Relaxed structures from a DFT study of Mg on W's site at the 1/2⟨111⟩ edge dislocation in W (Im-3m)

They can include metastable forms and reference structures, such as a clean host or a free molecule. Learned potentials proposed many of the starting structures, and made any amorphous part.

The defect in the dipole's cell (MgW608), relaxed in PBEsol with the first 427 atoms held:
609
Lattice="39.8148 0 0 0.4843 31.2347 -2.5757 0 0 7.7272" pbc="T T T"
W 0.711 15.689 -1.291
W 3.355 15.82 -1.294
W 16.659 15.759 -1.286
W 6.01 15.929 -1.294
W 14.012 15.882 -1.284
W 8.679 15.984 -1.291
W 11.351 15.967 -1.287
W 0.592 20.234 -1.29
W 3.272 20.339 -1.292
W 16.762 20.297 -1.286
W 5.967 20.417 -1.292
W 11.377 20.444 -1.288
W 14.076 20.389 -1.286
W 8.672 20.455 -1.29
W 0.388 24.712 -1.285
W 3.152 24.807 -1.289
W 16.925 24.777 -1.291
W 5.909 24.88 -1.291
W 8.663 24.918 -1.29
W 11.415 24.911 -1.289
W 14.168 24.861 -1.289
W 37.164 28.962 -1.287
W 40.011 29.091 -1.287
W 3.028 29.21 -1.289
W 17.08 29.177 -1.29
W 5.849 29.31 -1.29
W 14.257 29.289 -1.29
W 8.653 29.368 -1.291
W 11.45 29.361 -1.29
W 5.374 9.097 -0.057
W 7.901 9.272 -0.063
W 0.574 0.068 -0.001
W 17.627 0.074 -0.002
W 3.426 0.197 -0.001
W 14.772 0.211 -0.003
W 6.273 0.311 -0.003
W 11.928 0.324 0
W 9.102 0.365 -0.002
W 26.237 4.12 -0.001
W 29.012 4.095 0
W 31.789 4.123 0.001
W 23.455 4.192 0
W 34.573 4.195 0
W 20.657 4.295 0.002
W 37.372 4.295 -0.003
W 0.37 4.408 -0.006
W 17.84 4.415 0.005
W 3.21 4.536 -0.01
W 14.991 4.553 0.006
W 6.105 4.687 -0.01
W 12.079 4.715 -0.001
W 9.093 4.819 0
W 23.569 8.638 -0.002
W 26.292 8.576 -0.002
W 29.019 8.553 -0.001
W 31.748 8.574 0.001
W 34.474 8.634 0.002
W 20.855 8.729 0.001
W 37.193 8.722 -0.002
W 18.154 8.838 0.008
W 39.901 8.827 -0.008
W 2.76 8.949 -0.023
W 15.489 8.968 0.026
W 10.375 9.293 0.041
W 37.052 13.234 0.002
W 21.007 13.252 -0.003
W 18.364 13.384 -0.001
W 39.701 13.363 0
W 2.523 13.502 -0.004
W 15.731 13.528 0.002
W 5.157 13.643 -0.005
W 7.801 13.742 -0.004
W 13.098 13.666 0.002
W 10.452 13.753 0
W 39.592 17.923 -0.003
W 2.43 18.047 -0.005
W 5.097 18.148 -0.005
W 15.82 18.071 0.002
W 7.779 18.21 -0.003
W 10.468 18.217 0
W 13.151 18.166 0.002
W 39.41 22.452 0.003
W 2.308 22.552 -0.002
W 5.031 22.632 -0.004
W 15.933 22.578 -0.001
W 7.758 22.681 -0.003
W 10.486 22.687 -0.001
W 13.212 22.651 0
W 39.164 26.873 0.003
W 2.158 26.983 0
W 16.072 27.02 -0.002
W 4.952 27.076 -0.002
W 7.733 27.134 -0.003
W 10.508 27.145 -0.002
W 13.285 27.104 -0.001
W 21.919 31.124 0
W 36.119 31.087 -0.002
W 38.972 31.217 -0.001
W 12.895 9.13 0.063
W 7.845 6.914 1.249
W 25.276 1.925 1.288
W 28.078 1.872 1.288
W 30.875 1.887 1.288
W 22.458 2.027 1.288
W 33.685 1.962 1.288
W 36.509 2.071 1.286
W 19.623 2.152 1.289
W 39.346 2.193 1.285
W 2.385 2.325 1.284
W 16.77 2.29 1.288
W 13.895 2.44 1.286
W 5.261 2.468 1.286
W 8.141 2.579 1.282
W 11.014 2.568 1.288
W 28.098 6.325 1.287
W 30.85 6.332 1.288
W 22.591 6.436 1.289
W 25.346 6.362 1.287
W 33.605 6.383 1.288
W 19.829 6.534 1.292
W 36.365 6.465 1.286
W 17.058 6.646 1.3
W 39.13 6.564 1.281
W 2.091 6.674 1.271
W 4.908 6.789 1.259
W 14.248 6.765 1.31
W 11.331 6.902 1.325
W 25.418 10.831 1.284
W 28.12 10.79 1.286
W 30.826 10.796 1.288
W 33.528 10.847 1.29
W 22.728 10.913 1.284
W 36.219 10.936 1.29
W 20.054 11.022 1.287
W 38.894 11.047 1.287
W 17.401 11.149 1.293
W 1.731 11.175 1.279
W 4.355 11.326 1.27
W 14.775 11.3 1.302
W 6.958 11.479 1.267
W 9.565 11.543 1.288
W 12.173 11.461 1.306
W 38.766 15.598 1.287
W 1.592 15.734 1.284
W 17.539 15.714 1.289
W 14.896 15.844 1.292
W 4.239 15.86 1.281
W 12.24 15.945 1.29
W 6.899 15.955 1.283
W 9.57 15.986 1.287
W 1.483 20.271 1.284
W 4.169 20.369 1.283
W 6.868 20.435 1.285
W 12.278 20.431 1.289
W 14.973 20.361 1.29
W 9.574 20.457 1.287
W 1.309 24.746 1.289
W 4.072 24.835 1.286
W 15.086 24.836 1.286
W 6.828 24.898 1.285
W 9.58 24.921 1.286
W 12.332 24.899 1.287
W 38.115 29.006 1.289
W 1.141 29.131 1.288
W 18.025 29.135 1.285
W 3.97 29.246 1.286
W 6.786 29.336 1.285
W 12.383 29.343 1.285
W 15.196 29.255 1.286
W 9.586 29.374 1.285
W 3.644 8.994 2.544
W 6.228 9.16 2.504
W 8.746 9.3 2.54
W 18.579 0.028 2.575
W 1.525 0.112 2.575
W 4.377 0.238 2.574
W 15.724 0.166 2.573
W 7.218 0.338 2.571
W 12.874 0.291 2.574
W 10.042 0.362 2.574
W 27.163 4.106 2.575
W 29.937 4.099 2.576
W 32.716 4.143 2.576
W 24.384 4.164 2.575
W 35.505 4.226 2.575
W 21.591 4.258 2.577
W 38.308 4.331 2.572
W 1.313 4.449 2.568
W 18.781 4.373 2.579
W 15.946 4.505 2.583
W 4.167 4.583 2.566
W 7.089 4.737 2.574
W 13.058 4.661 2.581
W 10.076 4.81 2.566
W 24.476 8.614 2.573
W 27.2 8.563 2.574
W 29.928 8.555 2.576
W 32.656 8.59 2.577
W 21.758 8.696 2.575
W 35.381 8.661 2.577
W 19.052 8.8 2.581
W 38.098 8.755 2.572
W 0.982 8.865 2.564
W 16.375 8.921 2.593
W 13.754 9.07 2.625
W 11.222 9.255 2.642
W 35.28 13.158 2.579
W 19.244 13.339 2.574
W 37.936 13.276 2.577
W 0.766 13.408 2.574
W 16.608 13.479 2.577
W 3.401 13.55 2.571
W 13.976 13.623 2.578
W 6.037 13.683 2.571
W 11.336 13.732 2.577
W 8.685 13.758 2.573
W 0.66 17.966 2.572
W 16.705 18.033 2.577
W 3.317 18.084 2.57
W 14.043 18.138 2.578
W 5.99 18.174 2.571
W 8.675 18.219 2.573
W 11.364 18.205 2.576
W 0.498 22.487 2.577
W 16.838 22.548 2.574
W 3.215 22.581 2.572
W 14.12 22.63 2.576
W 5.939 22.653 2.572
W 8.667 22.688 2.573
W 11.395 22.68 2.575
W 40.102 26.911 2.577
W 3.09 27.016 2.574
W 17.005 26.986 2.572
W 5.88 27.1 2.573
W 8.658 27.144 2.573
W 11.433 27.137 2.574
W 14.212 27.08 2.574
W 37.07 31.13 2.574
W 20.015 31.216 2.575
W 3.022 6.712 3.841
W 5.87 6.835 3.829
W 5.223 11.382 3.842
W 7.826 11.514 3.846
W 26.212 1.9 3.864
W 29.01 1.869 3.864
W 31.81 1.906 3.864
W 23.399 1.989 3.863
W 34.625 1.996 3.863
W 20.57 2.109 3.864
W 37.454 2.111 3.861
W 0.48 2.236 3.86
W 17.724 2.243 3.864
W 3.342 2.372 3.86
W 14.856 2.39 3.862
W 6.223 2.512 3.862
W 11.973 2.532 3.86
W 9.099 2.584 3.859
W 26.263 6.345 3.862
W 29.015 6.322 3.863
W 31.768 6.345 3.864
W 23.51 6.408 3.863
W 34.524 6.407 3.863
W 20.75 6.499 3.866
W 37.286 6.497 3.86
W 0.238 6.599 3.854
W 17.984 6.607 3.872
W 15.193 6.724 3.884
W 8.96 6.919 3.85
W 12.319 6.864 3.899
W 26.318 10.813 3.861
W 29.022 10.786 3.862
W 31.728 10.808 3.864
W 23.624 10.882 3.859
W 34.427 10.874 3.866
W 20.943 10.983 3.861
W 37.113 10.971 3.865
W 18.283 11.105 3.866
W 39.78 11.088 3.86
W 2.609 11.222 3.852
W 15.648 11.246 3.874
W 13.041 11.413 3.883
W 10.437 11.53 3.874
W 39.646 15.643 3.862
W 18.419 15.668 3.863
W 2.473 15.778 3.858
W 15.778 15.802 3.867
W 5.124 15.897 3.857
W 13.127 15.916 3.867
W 7.788 15.974 3.86
W 10.46 15.981 3.864
W 39.518 20.195 3.863
W 2.377 20.306 3.859
W 15.868 20.331 3.865
W 5.068 20.395 3.859
W 7.77 20.447 3.861
W 13.178 20.412 3.865
W 10.476 20.453 3.863
W 39.28 24.678 3.868
W 2.231 24.778 3.863
W 16.005 24.808 3.861
W 4.99 24.859 3.861
W 7.746 24.911 3.861
W 10.498 24.919 3.862
W 13.25 24.882 3.862
W 39.063 29.049 3.864
W 18.971 29.092 3.86
W 2.086 29.171 3.863
W 16.137 29.217 3.861
W 4.91 29.28 3.861
W 13.319 29.319 3.861
W 7.72 29.356 3.861
W 10.518 29.371 3.861
W 16.676 0.12 5.149
W 5.325 0.277 5.149
W 13.822 0.253 5.149
W 8.161 0.356 5.148
W 36.438 4.259 5.149
W 39.246 4.369 5.146
W 2.259 4.491 5.142
W 5.133 4.634 5.141
W 11.078 4.768 5.137
W 25.384 8.593 5.149
W 39.001 8.79 5.146
W 1.873 8.905 5.135
W 4.513 9.043 5.108
W 7.064 9.223 5.073
W 20.125 13.295 5.148
W 1.645 13.455 5.149
W 4.278 13.598 5.146
W 6.918 13.717 5.147
W 38.711 17.879 5.149
W 1.544 18.008 5.147
W 4.206 18.118 5.146
W 6.884 18.195 5.147
W 4.122 22.608 5.147
W 6.848 22.669 5.148
W 17.939 26.949 5.147
W 6.806 27.119 5.148
W 9.583 27.148 5.149
W 15.141 27.052 5.149
W 39.438 0.025 5.15
W 2.475 0.155 5.151
W 10.984 0.347 5.151
W 25.311 4.14 5.151
W 28.088 4.098 5.151
W 30.863 4.108 5.152
W 22.524 4.224 5.152
W 33.644 4.167 5.151
W 19.72 4.334 5.154
W 16.896 4.459 5.158
W 14.028 4.606 5.156
W 8.095 4.783 5.159
W 28.11 8.556 5.15
W 30.838 8.562 5.152
W 33.565 8.611 5.153
W 22.663 8.666 5.15
W 36.287 8.69 5.151
W 19.952 8.763 5.154
W 17.263 8.878 5.163
W 14.616 9.017 5.187
W 12.057 9.2 5.225
W 9.556 9.3 5.156
W 36.167 13.195 5.154
W 38.819 13.319 5.152
W 17.486 13.431 5.151
W 14.854 13.577 5.154
W 12.218 13.703 5.154
W 9.568 13.762 5.15
W 17.589 17.992 5.153
W 14.932 18.106 5.154
W 9.572 18.221 5.15
W 12.259 18.189 5.153
W 1.403 22.52 5.151
W 15.027 22.606 5.151
W 9.577 22.69 5.15
W 12.304 22.668 5.151
W 38.225 26.834 5.155
W 1.223 26.947 5.152
W 4.022 27.047 5.15
W 12.358 27.123 5.15
W 35.168 31.045 5.15
W 20.968 31.17 5.151
W 38.021 31.173 5.15
W 27.145 1.883 6.44
W 29.943 1.875 6.44
W 32.746 1.932 6.439
W 24.338 1.955 6.439
W 35.567 2.032 6.438
W 21.515 2.067 6.44
W 18.675 2.197 6.44
W 38.399 2.151 6.436
W 1.431 2.28 6.436
W 15.814 2.339 6.439
W 4.301 2.42 6.437
W 12.933 2.49 6.436
W 7.182 2.55 6.436
W 10.057 2.582 6.439
W 27.181 6.332 6.438
W 29.933 6.325 6.439
W 24.428 6.383 6.439
W 32.686 6.362 6.44
W 35.444 6.435 6.438
W 21.671 6.467 6.441
W 38.208 6.53 6.435
W 1.163 6.636 6.426
W 18.907 6.569 6.446
W 3.961 6.749 6.413
W 6.849 6.882 6.393
W 27.219 10.799 6.437
W 29.924 10.788 6.439
W 32.629 10.825 6.441
W 21.835 10.947 6.436
W 24.52 10.855 6.435
W 35.324 10.903 6.442
W 38.005 11.008 6.439
W 0.849 11.131 6.433
W 19.167 11.063 6.44
W 16.523 11.196 6.447
W 3.483 11.273 6.424
W 6.089 11.435 6.417
W 8.694 11.537 6.429
W 37.886 15.553 6.44
W 16.128 6.685 6.456
W 13.293 6.811 6.466
W 10.273 6.922 6.451
W 13.906 11.357 6.457
W 11.304 11.501 6.455
W 27.285 19.73 -1.298
W 29.881 19.726 -1.287
W 32.5 19.808 -1.265
W 24.687 19.883 -1.31
W 22.075 20.049 -1.3
W 35.108 19.974 -1.274
W 37.746 20.111 -1.283
W 19.429 20.182 -1.291
W 28.379 24.319 -1.271
W 25.319 24.423 -1.323
W 34.629 24.491 -1.262
W 22.475 24.557 -1.31
W 37.431 24.606 -1.275
W 19.691 24.675 -1.297
W 28.539 28.658 -1.288
W 31.414 28.695 -1.285
W 25.665 28.751 -1.289
W 34.295 28.822 -1.286
W 22.784 28.902 -1.29
W 19.922 29.046 -1.291
W 31.718 24.365 -1.234
W 26.546 22.031 -0.104
W 29.024 13.023 -0.001
W 31.712 13.049 0.002
W 23.664 13.136 -0.006
W 26.338 13.055 -0.004
W 34.389 13.125 0.003
W 26.379 17.54 -0.008
W 29.031 17.483 -0.001
W 31.673 17.531 0.004
W 34.316 17.646 0.005
W 23.743 17.667 -0.009
W 21.111 17.813 -0.004
W 36.949 17.788 0.001
W 18.472 17.948 0.001
W 29.035 21.982 -0.01
W 23.982 22.223 -0.037
W 34.077 22.199 0.041
W 36.719 22.337 0.018
W 21.337 22.366 -0.02
W 18.645 22.481 -0.004
W 27.519 26.471 0.005
W 30.501 26.467 0
W 24.575 26.633 -0.011
W 33.46 26.607 0.009
W 21.705 26.783 -0.01
W 36.336 26.75 0.008
W 18.877 26.91 -0.005
W 27.61 30.896 -0.001
W 30.434 30.887 0.001
W 24.774 30.989 -0.001
W 33.271 30.966 0.001
W 31.525 22.018 0.096
W 26.285 24.379 1.249
W 25.468 15.325 1.282
W 28.135 15.265 1.285
W 30.809 15.268 1.29
W 33.472 15.348 1.293
W 22.818 15.441 1.282
W 36.123 15.465 1.291
W 20.177 15.575 1.285
W 28.16 19.712 1.274
W 30.767 19.736 1.302
W 25.549 19.823 1.267
W 33.369 19.861 1.31
W 22.948 19.997 1.273
W 35.984 20.021 1.299
W 20.314 20.139 1.282
W 38.63 20.154 1.29
W 17.654 20.261 1.288
W 29.631 24.333 1.325
W 32.721 24.409 1.324
W 23.413 24.518 1.261
W 35.57 24.53 1.31
W 20.615 24.637 1.276
W 38.356 24.642 1.296
W 17.847 24.745 1.283
W 26.626 28.71 1.288
W 29.496 28.66 1.293
W 32.373 28.733 1.289
W 23.744 28.85 1.287
W 35.253 28.869 1.289
W 20.873 29 1.285
W 27.357 21.981 2.473
W 24.841 22.167 2.516
W 27.233 13.038 2.573
W 29.921 13.025 2.576
W 24.554 13.104 2.57
W 32.607 13.068 2.579
W 21.891 13.211 2.571
W 27.257 17.509 2.567
W 29.91 17.488 2.577
W 24.624 17.622 2.569
W 32.555 17.566 2.581
W 35.194 17.693 2.58
W 21.988 17.763 2.57
W 37.829 17.834 2.575
W 19.353 17.905 2.576
W 32.357 22.088 2.646
W 34.945 22.248 2.612
W 22.223 22.321 2.556
W 19.546 22.445 2.566
W 37.613 22.376 2.585
W 28.525 26.434 2.586
W 31.512 26.513 2.579
W 25.553 26.571 2.567
W 22.655 26.737 2.565
W 34.428 26.66 2.585
W 37.282 26.793 2.582
W 19.817 26.869 2.569
W 28.554 30.881 2.576
W 31.378 30.905 2.579
W 25.722 30.951 2.574
W 34.219 31.004 2.576
W 22.872 31.076 2.575
W 29.835 21.948 2.651
W 23.819 19.935 3.844
W 27.295 24.307 3.824
W 24.355 24.48 3.831
W 21.545 24.596 3.849
W 26.356 15.297 3.857
W 29.026 15.259 3.862
W 31.696 15.292 3.866
W 23.7 15.399 3.857
W 34.357 15.384 3.867
W 21.057 15.53 3.86
W 37.004 15.509 3.866
W 29.035 19.688 3.856
W 26.438 19.797 3.855
W 31.634 19.77 3.887
W 34.236 19.92 3.883
W 21.197 20.097 3.856
W 36.864 20.067 3.871
W 18.542 20.221 3.862
W 30.76 24.335 3.901
W 33.686 24.453 3.896
W 36.505 24.568 3.88
W 18.768 24.711 3.856
W 27.581 28.676 3.862
W 30.454 28.664 3.871
W 24.702 28.801 3.862
W 33.335 28.776 3.866
W 36.21 28.917 3.866
W 21.828 28.951 3.861
W 28.129 13.027 5.149
W 25.445 13.078 5.147
W 22.777 13.173 5.147
W 28.143 17.485 5.148
W 25.496 17.572 5.141
W 22.866 17.715 5.144
W 20.233 17.86 5.15
Mg 28.203 21.957 5.078
W 25.683 22.111 5.07
W 23.117 22.275 5.12
W 20.44 22.406 5.141
W 17.745 22.515 5.147
W 26.525 26.519 5.144
W 23.615 26.686 5.142
W 20.758 26.827 5.143
W 26.667 30.919 5.15
W 30.817 13.034 5.152
W 33.499 13.096 5.154
W 30.796 17.5 5.157
W 33.436 17.604 5.157
W 36.072 17.741 5.154
W 30.704 21.979 5.235
W 33.204 22.147 5.211
W 35.835 22.295 5.174
W 38.507 22.414 5.159
W 29.508 26.425 5.151
W 32.489 26.557 5.164
W 35.384 26.706 5.162
W 29.493 30.879 5.153
W 32.323 30.931 5.153
W 23.824 31.031 5.151
W 27.246 15.277 6.435
W 29.917 15.259 6.441
W 32.586 15.316 6.443
W 24.585 15.362 6.434
W 35.24 15.424 6.443
W 21.937 15.485 6.435
W 19.298 15.622 6.438
